Relaxed structures: amorphous Cu44Zr29Ni16B11

A learned potential made each cell by melting and quenching, and DFT then relaxed it at 0 K.

A cell of the glass, with its volume free (B11Cu43Ni16Zr28), relaxed in r2SCAN:
98
Lattice="11.1005 0 0 0 11.1005 0 0 0 11.1005" pbc="T T T"
Zr 5.016 2.209 0.203
Ni 0.671 8.277 0.216
B 4.051 10.835 0.34
Zr 10.596 10.961 0.416
B 10.522 2.3 0.475
Zr 2.69 6.323 0.597
Ni 7.857 9.83 0.563
Cu 5.2 7.199 0.897
Ni 3.159 3.813 0.992
Cu 1.996 10.224 1.086
Ni 7.003 3.373 1.165
Ni 9.358 3.854 1.273
Ni 5.866 0.047 1.446
Cu 7.618 5.597 1.407
Zr 10.434 6.112 1.408
Cu 0.727 3.608 1.49
Cu 9.792 8.802 1.622
Ni 3.521 0.806 1.939
B 6.815 1.68 2.131
Cu 1.009 1.247 2.277
Cu 9.79 1.791 2.365
Zr 4.238 9.125 2.364
Zr 7.323 7.993 2.462
Zr 5.089 5.143 2.626
Cu 1.699 5.39 2.782
Zr 1.152 8.208 2.813
Zr 8.042 10.827 2.985
B 3.255 6.93 3.122
Zr 2.977 2.857 3.326
Cu 10.76 10.471 3.355
Cu 8.784 5.965 3.526
Zr 7.818 3.391 3.67
Ni 9.521 8.336 3.873
Zr 5.313 0.862 4.039
Zr 2.399 10.877 4.036
B 6.098 9.421 4.098
Zr 10.955 3.774 4.286
Cu 5.084 7.446 4.268
Cu 0.046 6.426 4.443
Cu 10.091 1.251 4.702
Ni 5.283 3.527 4.722
B 4.587 9.699 4.852
Zr 2.885 5.286 5.046
Cu 6.54 5.58 5.023
Cu 7.703 1.3 5.303
Cu 1.332 1.77 5.379
Zr 2.628 8.231 5.446
Cu 9.027 10.283 5.41
Zr 7.557 7.99 5.719
B 9.239 2.816 5.795
Cu 9.043 5.458 5.781
Ni 3.498 2.392 5.905
Cu 10.321 8.036 6.025
Ni 6.371 10.386 5.952
Cu 7.41 3.611 6.51
Zr 0.472 10.336 6.524
Cu 5.732 1.802 6.735
Cu 5.072 7.349 6.744
Zr 3.758 10.981 6.842
Cu 10.692 1.752 7.009
Zr 0.648 6.124 7.098
B 3.198 6.464 7.086
Zr 4.792 4.454 7.18
Cu 9.815 3.965 7.434
Cu 7.111 5.77 7.522
Zr 1.692 3.406 7.639
Cu 9.058 9.416 7.582
Zr 8.187 1.301 7.838
Cu 9.33 6.688 7.985
Ni 1.682 0.934 8.127
Cu 2.936 8.441 8.175
Cu 5.405 9.423 8.247
Ni 0.223 8.381 8.265
Cu 3.916 2.071 8.525
Ni 7.242 7.937 8.474
Cu 10.34 11.071 8.849
Cu 2.555 5.994 8.957
Cu 5.829 0.667 9.07
Cu 6.356 3.188 9.051
B 10.816 4.452 9.091
Cu 7.577 10.204 9.305
Cu 10.493 2.345 9.436
Zr 5.08 6.851 9.363
Ni 3.591 10.859 9.492
Cu 1.336 10.017 9.609
Cu 3.849 4.16 9.748
B 1.602 7.764 9.665
Zr 8.391 4.827 9.89
Cu 0.135 6.305 9.887
Zr 9.461 8.407 10.039
Cu 1.449 4.229 10.285
Zr 2.014 1.565 10.718
Cu 3.264 8.747 10.701
B 10.556 4.007 10.771
Cu 5.602 9.469 10.752
Cu 7.293 7.3 10.86
Ni 5.716 4.96 11.023
Zr 8.087 1.409 11.073

A cell of the glass, with its volume free (B11Cu45Ni16Zr30), relaxed in r2SCAN:
102
Lattice="11.2762 0 0 0 11.2762 0 0 0 11.2762" pbc="T T T"
Cu 2.607 5.896 0.253
Zr 7.867 5.935 0.299
Zr 2.765 8.585 0.33
Cu 7.042 0.31 0.359
Zr 0.518 1.371 0.382
Cu 3.137 2.09 0.75
Zr 4.795 4.332 0.804
Zr 8.817 2.239 0.871
B 6.136 2.249 1.142
Zr 11.141 4.346 1.177
Cu 5.268 8.487 1.279
Cu 10.206 6.798 1.508
Zr 4.649 0.071 1.553
Zr 9.455 10.526 1.621
Cu 1.538 10.774 1.858
Ni 7.12 3.877 1.992
Cu 0.226 8.851 2.003
Cu 2.394 4.023 2.133
Cu 1.294 6.76 2.134
Cu 8.327 8.09 2.179
Cu 6.325 6.523 2.386
Cu 6.779 9.868 2.563
Ni 11.09 1.566 2.666
Ni 4.727 2.744 2.7
Cu 3.35 9.348 2.717
Zr 3.76 6.575 2.834
Cu 8.583 5.726 3.033
B 9.267 0.91 3.293
Zr 6.917 1.231 3.444
Zr 2.546 1.369 3.426
B 0.81 3.145 3.363
Zr 9.41 3.318 3.701
Cu 0.439 5.117 3.662
Ni 5.204 8.414 3.79
Ni 11.068 10.862 3.869
Zr 10.459 7.41 4.177
Ni 8.617 10.181 4.175
Zr 6.321 4.479 4.329
Cu 4.646 10.795 4.295
Zr 1.797 9.542 4.701
B 6.695 10.166 4.729
Zr 2.712 4.107 4.79
Zr 7.418 7.692 4.849
Cu 1.772 6.724 4.9
Cu 0.521 2.076 5.114
Cu 4.678 2.146 5.072
B 8.705 5.481 5.242
Cu 4.569 6.497 5.41
Zr 9.239 0.976 5.79
B 8.57 3.851 5.825
Cu 10.421 9.48 5.801
B 0.315 0.027 5.878
Ni 7.084 2.576 5.907
Cu 2.524 0.745 6.094
Cu 5.347 8.941 6.082
Zr 10.852 4.492 6.288
Zr 5.718 0.243 6.635
Cu 4.89 4.182 6.578
Ni 9.33 7.081 6.576
Cu 3.101 8.135 6.751
Cu 2.702 5.67 6.952
Ni 1.312 10.049 7.116
Cu 1.818 3.229 7.241
Zr 0.553 7.463 7.25
Zr 8.303 9.711 7.346
Cu 0.036 1.578 7.402
Zr 7.487 5.319 7.438
B 10.698 10.81 7.437
Cu 3.94 2.108 7.461
Ni 6.853 7.793 7.609
Cu 8.864 2.926 7.742
B 7.658 1.178 7.819
Cu 4.936 6.342 7.85
Ni 6.21 2.759 8.032
Cu 3.34 11.127 8.374
Cu 10.028 5.457 8.593
Cu 1.16 5.107 8.785
Zr 4.71 8.807 8.786
Ni 10.58 9.191 8.812
Cu 0.759 0.085 9.125
Zr 3.747 4.362 9.076
Cu 8.793 7.442 9.072
Cu 6.676 11.094 9.137
Cu 2.789 6.911 9.249
Cu 1.863 9.129 9.177
Cu 2.287 1.939 9.314
B 6.572 6.773 9.42
Zr 10.904 3.077 9.52
Zr 9.394 0.198 9.603
Ni 7.649 2.049 9.743
Ni 6.155 4.708 9.735
Cu 8.576 4.156 9.94
Zr 5.045 1.714 10.097
Zr 0.098 7.032 10.358
Ni 4.942 10.327 10.642
Zr 7.206 8.956 10.68
Cu 4.973 6.772 10.796
Cu 2.647 11.185 10.79
Cu 1.89 3.738 10.887
Cu 0.309 9.901 11.011
B 6.774 3.358 11.141
Ni 9.558 8.524 11.234

A cell of the glass, with its volume free (B11Cu43Ni16Zr28), relaxed in r2SCAN:
98
Lattice="11.117 0 0 0 11.117 0 0 0 11.117" pbc="T T T"
Cu 4.061 1.37 0.059
B 1.934 8.189 0.106
B 11.064 3.666 0.229
Cu 5.641 6.332 0.293
Zr 1.812 10.756 0.457
Cu 3.444 5.059 0.744
Cu 7.507 0.117 0.882
B 7.397 2.25 0.998
Zr 7.472 8.442 0.95
Ni 0.232 1.864 1.44
B 3.621 3.056 1.364
Cu 7.992 5.89 1.409
Zr 4.036 8.221 1.35
Zr 11.01 8.572 1.525
B 10.636 11.04 1.506
Zr 5.84 4.163 1.709
Cu 1.828 6.722 1.863
Zr 9.305 3.513 2.034
Cu 10.421 5.975 2
Ni 2.621 1.507 2.067
Zr 5.367 1.171 2.317
Zr 1.397 4.048 2.318
Ni 9.016 10.026 2.302
Ni 5.959 9.748 2.498
Ni 6.075 6.933 2.659
Cu 3.554 10.41 2.856
Cu 9.542 1.053 3.041
Ni 7.356 2.461 3.098
Cu 8.866 7.746 3.204
Ni 3.736 3.48 3.322
Cu 1.996 8.628 3.306
Zr 1.013 0.039 3.533
Zr 3.789 6.03 3.726
Cu 7.44 0.101 3.927
Ni 0.119 2.411 4.097
Cu 10.348 4.55 4.223
Zr 7.809 5.62 4.202
Ni 5.868 4.091 4.275
Cu 3.535 1.326 4.357
Zr 0.309 6.866 4.496
Ni 5.099 10.748 4.695
Zr 6.398 8.522 4.83
Zr 9.7 9.773 4.805
Cu 1.67 4.27 4.938
Ni 5.943 1.907 5.025
Ni 3.423 8.989 5.176
B 1.086 9.072 5.229
Zr 8.727 2.566 5.318
B 8.974 7.483 5.445
Cu 1.851 1.935 5.705
Cu 5.331 6.035 5.817
Cu 10.939 0.781 5.986
Zr 4.05 3.558 6.155
Cu 2.693 6.07 6.186
B 1.927 8.022 6.243
Cu 9.457 5.449 6.329
Cu 11.077 3.42 6.472
Cu 6.904 4.407 6.469
B 4.876 9.857 6.476
Zr 6.966 0.178 6.66
Ni 4.281 0.887 6.747
Ni 8.244 9.061 6.734
Zr 2.205 10.437 6.965
Cu 0.628 5.561 7.267
Zr 10.715 8.297 7.259
B 6.232 9.046 7.364
Cu 6.175 2.479 7.494
Zr 7.411 6.86 7.469
Zr 4.223 7.737 7.472
Cu 9.625 10.778 7.678
Cu 10.188 1.861 8.035
Cu 1.576 2.131 8.007
Cu 1.823 7.382 8.375
Cu 2.582 4.726 8.548
B 8.233 1.262 8.552
Cu 3.981 2.522 8.642
Zr 8.374 3.781 8.552
Cu 5.003 10.322 8.578
Cu 9.889 6.069 8.672
Cu 0.498 0.069 9.089
Cu 0.025 3.839 9.078
Cu 3.023 0.424 9.237
Zr 5.26 4.852 9.168
Zr 7.792 9.811 9.271
Cu 5.76 8.015 9.648
Cu 3.176 9.113 9.779
Cu 0.532 8.855 9.862
Zr 6.345 1.625 9.967
Cu 7.628 6.246 10.044
Cu 3.5 6.722 10.093
Cu 9.545 7.675 10.365
Zr 2.038 2.834 10.591
Zr 0.914 5.966 10.588
Zr 9.559 1.558 10.705
Ni 7.424 3.91 10.887
Cu 9.57 4.993 10.861
Ni 9.825 10.105 10.965
Cu 5.324 10.249 11.08

A cell of the glass, with its volume free (B11Cu45Ni16Zr30), relaxed in r2SCAN:
102
Lattice="11.2791 0 0 0 11.2791 0 0 0 11.2791" pbc="T T T"
Cu 8.042 3.376 0.007
Cu 1.44 7.078 0.11
Cu 9.417 10.276 0.302
Zr 1.72 1.589 0.439
Cu 8.677 7.989 0.456
Zr 3.497 8.95 0.497
B 6.24 2.404 0.843
Cu 1.621 4.442 0.766
Cu 10.381 4.115 1.142
Cu 8.459 5.575 1.089
Cu 10.53 6.754 1.414
Ni 6.306 4.509 1.457
Ni 5.64 9.811 1.482
Zr 6.239 7.153 1.591
Zr 4.144 3.294 1.712
Ni 3.124 6.247 1.967
Cu 7.877 9.632 2.117
Cu 0.012 0.181 2.187
Cu 10.367 9.074 2.181
Ni 2.098 10.315 2.186
Cu 8.962 0.437 2.444
Cu 1.418 8.006 2.531
Zr 5.94 0.804 2.623
Cu 3.132 1.078 2.641
Zr 8.136 3.039 2.713
B 4.117 10.294 2.693
Cu 0.706 5.641 2.763
Ni 4.13 8.149 2.941
Cu 8.518 7.376 2.958
Zr 0.355 2.768 3.078
B 7.478 5.504 3.138
Cu 2.517 4.381 3.399
Ni 9.576 5.126 3.425
Zr 5.087 5.375 3.931
Cu 10.677 7.406 4.116
Cu 0.281 9.831 4.096
Zr 6.063 9.271 4.233
Cu 8.959 9.429 4.269
Cu 1.565 0.709 4.515
Cu 2.494 6.602 4.451
Cu 4.255 0.434 4.595
Cu 7.567 0.52 4.624
Cu 5.874 2.447 4.738
Zr 2.799 9.505 4.681
Cu 7.594 4.286 4.979
Zr 10.087 0.675 5.062
Ni 9.83 3.16 5.07
Zr 3.152 2.846 5.341
Zr 0.33 4.948 5.376
Zr 7.679 6.835 5.541
Cu 4.433 7.45 5.542
B 0.651 2.329 5.656
B 3.666 5.313 5.944
Cu 0.997 7.928 5.86
Ni 10.421 9.406 6.216
Cu 5.819 0.094 6.283
Cu 5.559 4.261 6.391
B 5.896 8.449 6.548
Cu 10.177 6.944 6.608
Zr 7.836 9.882 6.711
Cu 9.16 4.734 6.83
Ni 3.374 11.222 6.779
Zr 7.705 2.323 6.923
Ni 2.221 6.129 7.018
Zr 0.894 10.919 7.061
Ni 1.55 3.663 7.212
Cu 2.883 8.695 7.245
Cu 4.961 1.992 7.301
Zr 10.736 2.349 7.787
Cu 3.755 4.131 7.99
Zr 4.862 6.561 7.983
Cu 7.113 5.066 8.057
Ni 6.962 7.782 8.115
Ni 9.341 8.573 8.117
Cu 11.133 5.183 8.153
Zr 4.928 9.877 8.526
Zr 2.649 1.635 8.569
Cu 6.701 0.605 8.689
Zr 0.584 7.897 8.662
Zr 9.589 11.025 8.87
Cu 9.082 3.865 9.199
Ni 2.351 10.424 9.24
Cu 2.018 5.364 9.323
B 8.367 1.891 9.39
Zr 8.901 6.552 9.434
B 0.523 0.757 9.456
Cu 3.057 7.801 9.495
Zr 5.881 3.171 9.745
Cu 7.596 9.351 9.848
Ni 0.74 3.213 9.883
B 9.878 8.828 10.055
Ni 5.655 7.887 10.342
Cu 3.227 3.407 10.385
Cu 11.08 5.46 10.545
Cu 6.687 5.631 10.518
B 5.735 9.863 10.788
B 10.719 7.627 10.852
Zr 10.205 1.728 11.126
Zr 3.993 5.808 11.079
Zr 0.651 9.964 11.053
Zr 4.425 0.628 11.177
Zr 7.413 0.552 11.259

A cell of the glass, with its volume free (B11Cu43Ni16Zr28), relaxed in r2SCAN:
98
Lattice="11.0999 0 0 0 11.0999 0 0 0 11.0999" pbc="T T T"
Cu 2.606 1.357 0.012
Cu 5.074 1.291 0.164
Cu 7.459 5.84 0.544
Zr 0.101 0.634 0.589
Zr 3.022 7.219 0.552
Cu 0.518 5.841 0.777
Zr 9.609 4.198 0.948
Cu 3.804 3.184 1.024
Cu 1.222 3.138 1.149
Cu 9.975 7.619 1.197
Cu 0.857 8.995 1.246
B 6.028 9.022 1.213
Zr 6.546 3.271 1.337
Zr 3.627 10.042 1.469
Zr 7.055 0.043 1.64
B 4.995 7.857 1.795
Cu 9.414 10.022 1.789
Cu 2.816 5.098 1.904
Cu 5.244 5.768 1.858
Cu 9.188 1.843 2.067
Cu 2.423 1.493 2.571
Zr 7.459 7.615 2.563
B 1.291 10.511 2.719
Cu 4.842 1.099 2.759
Cu 1.166 6.945 2.755
Cu 9.939 5.921 2.914
B 1.991 8.908 2.963
Ni 7.324 5.016 3.079
Ni 5.562 9.344 3.191
Zr 1.091 4.253 3.524
B 8.116 9.829 3.594
Zr 4.407 3.655 3.651
Ni 6.714 2.395 3.825
Zr 3.733 7.209 3.765
Zr 10.53 8.801 3.829
Cu 8.651 0.666 4.029
Zr 0.146 1.204 3.955
Zr 8.899 3.666 4.444
Zr 3.11 10.505 4.44
Cu 8.848 6.423 4.901
Ni 1.692 8.19 4.905
Zr 6.285 10.996 4.899
Cu 0.185 6.263 5.021
Ni 7.409 8.549 4.98
Ni 2.266 2.61 5.081
Ni 4.441 1.539 5.221
Zr 6.292 5.89 5.418
Cu 5.069 8.69 5.525
Ni 0.623 10.349 5.662
Cu 0.08 3.808 5.857
Cu 3.552 4.743 5.851
Cu 7.808 1.815 6.142
Cu 5.916 3.296 6.096
Zr 9.05 10.091 6.331
Cu 0.645 1.588 6.581
B 4.491 10.521 6.64
Cu 2.653 0.486 6.742
Cu 1.926 6.322 6.679
Cu 0.119 8.179 6.748
Ni 4.509 6.783 6.949
Cu 8.112 7.405 6.896
Ni 8.014 4.43 6.975
Zr 2.937 8.759 7.238
Ni 5.794 0.848 7.264
Cu 3.857 2.518 7.299
Zr 10.165 5.749 7.478
B 7.64 0.452 7.826
Zr 9.666 2.166 7.939
Cu 4.844 4.632 7.949
Zr 1.653 3.947 8.01
Zr 6.289 9.264 7.953
Zr 0.405 10.529 8.209
Cu 9.506 8.333 8.558
B 4.967 7.389 8.823
Ni 1.612 1.519 8.948
Zr 6.53 2.763 8.892
Zr 7.046 5.971 8.922
Zr 3.984 0.241 8.993
Cu 3.298 6.172 9.015
Ni 9.053 10.81 9.008
Ni 9.191 4.156 9.307
Zr 0.869 7.346 9.492
Ni 3.691 8.628 9.643
Cu 3.781 3.032 9.663
Ni 6.964 0.436 9.799
B 11.046 5.067 9.765
Cu 0.085 2.972 10.095
Cu 9.493 6.423 10.276
Cu 1.901 10.032 10.355
Cu 10.508 9.449 10.533
B 7.718 4.02 10.554
Cu 2.107 4.669 10.57
Cu 4.935 4.983 10.589
Cu 5.483 9.93 10.593
Cu 8.667 2.003 10.692
Zr 8.023 8.803 10.743
Cu 5.632 7.458 10.815
B 8.796 11.088 10.992

A cell of the glass, with its volume free (B11Cu45Ni16Zr30), relaxed in r2SCAN:
102
Lattice="11.3029 0 0 0 11.3029 0 0 0 11.3029" pbc="T T T"
Zr 10.814 2.048 0.13
Cu 7.812 1.929 0.445
Zr 3.786 8.203 0.399
Zr 2.519 0.436 0.604
Cu 0.091 4.729 0.629
Cu 4.941 5.042 0.657
Cu 2.625 5.604 0.72
Zr 7.667 4.701 0.837
Cu 1.946 3.266 1.018
Cu 9.347 10.935 1.117
Cu 4.816 10.565 1.236
Cu 8.805 7.16 1.273
Zr 4.987 2.45 1.543
Cu 0.338 10.127 1.583
Cu 6.92 8.797 1.7
Zr 0.495 7.443 1.796
Cu 5.743 6.678 2.157
B 7.166 2.639 2.436
Zr 7.17 0.165 2.488
Cu 9.142 3.021 2.534
Cu 10.081 5.361 2.543
Cu 2.499 9.511 2.492
Ni 3.257 6.989 2.627
Cu 3.747 4.502 2.748
Cu 9.27 9.177 2.696
Ni 1.392 5.327 2.766
Ni 0.176 3.289 2.89
Cu 2.287 2.062 2.958
Ni 6.263 4.355 3.015
Zr 10.696 0.836 3.095
Cu 4.127 0.384 3.208
Zr 4.984 9.065 3.606
Zr 7.792 7.074 3.868
Ni 0.052 9.581 3.943
Cu 5.46 2.156 4.13
Cu 10.562 7.233 4.126
B 7.363 9.509 4.055
B 2.68 5.417 4.259
Ni 8.747 10.984 4.406
Cu 8.777 4.697 4.496
B 0.92 2.354 4.625
Zr 2.127 7.743 4.627
Zr 1.907 11.228 4.611
Zr 4.96 6.04 4.778
Zr 7.929 2.054 4.872
Ni 10.298 2.74 5.042
Cu 6.247 11.087 5.137
Zr 3.191 3.185 5.234
Zr 0.368 4.938 5.159
Cu 9.206 8.924 5.257
Ni 6.472 4.048 5.451
Ni 10.792 0.347 5.648
Cu 4.14 0.637 5.716
B 2.72 5.632 5.914
Cu 3.731 9.579 6.117
Cu 9.761 6.75 6.37
Zr 6.737 8.678 6.396
Cu 7.27 6.058 6.475
Zr 0.26 9.076 6.482
B 9.614 1.718 6.716
Cu 5.91 1.969 6.683
Cu 8.181 11.27 6.756
Ni 1.225 6.729 7.047
Ni 1.906 0.034 7.121
Zr 8.957 4.021 7.115
Zr 0.669 2.443 7.161
Zr 3.659 7.276 7.472
Zr 5.204 4.312 7.681
Cu 2.351 4.521 7.699
Ni 9.218 9.118 7.708
Cu 3.404 1.933 7.767
Zr 5.265 11.014 8.058
Cu 10.926 5.331 8.155
Zr 10.465 0.074 8.329
Cu 6.145 6.689 8.53
Cu 8.761 6.78 8.547
Cu 11.092 7.856 8.744
B 8.046 10.566 8.737
Zr 7.675 1.809 8.847
B 5.257 2.133 8.776
Cu 7.234 8.668 9.029
Zr 2.245 9.802 9.064
Cu 7.584 4.863 9.302
Ni 1.488 1.23 9.45
Cu 4.865 8.71 9.359
B 3.396 0.63 9.579
Cu 0.72 3.647 9.645
Zr 1.583 6.248 9.805
Cu 9.634 3.91 9.922
Ni 4.144 6.335 9.883
Zr 3.391 3.33 10.117
B 5.77 5.251 10.139
Ni 9.04 0.334 10.322
Ni 6.015 3.322 10.359
B 4.179 10.517 10.359
Zr 9.452 8.945 10.506
Cu 5.16 1.101 10.594
Cu 10.066 6.266 10.617
Cu 0.149 10.917 10.73
Zr 6.752 10.424 10.811
Cu 0.856 8.597 10.88
Cu 6.619 7.151 10.992
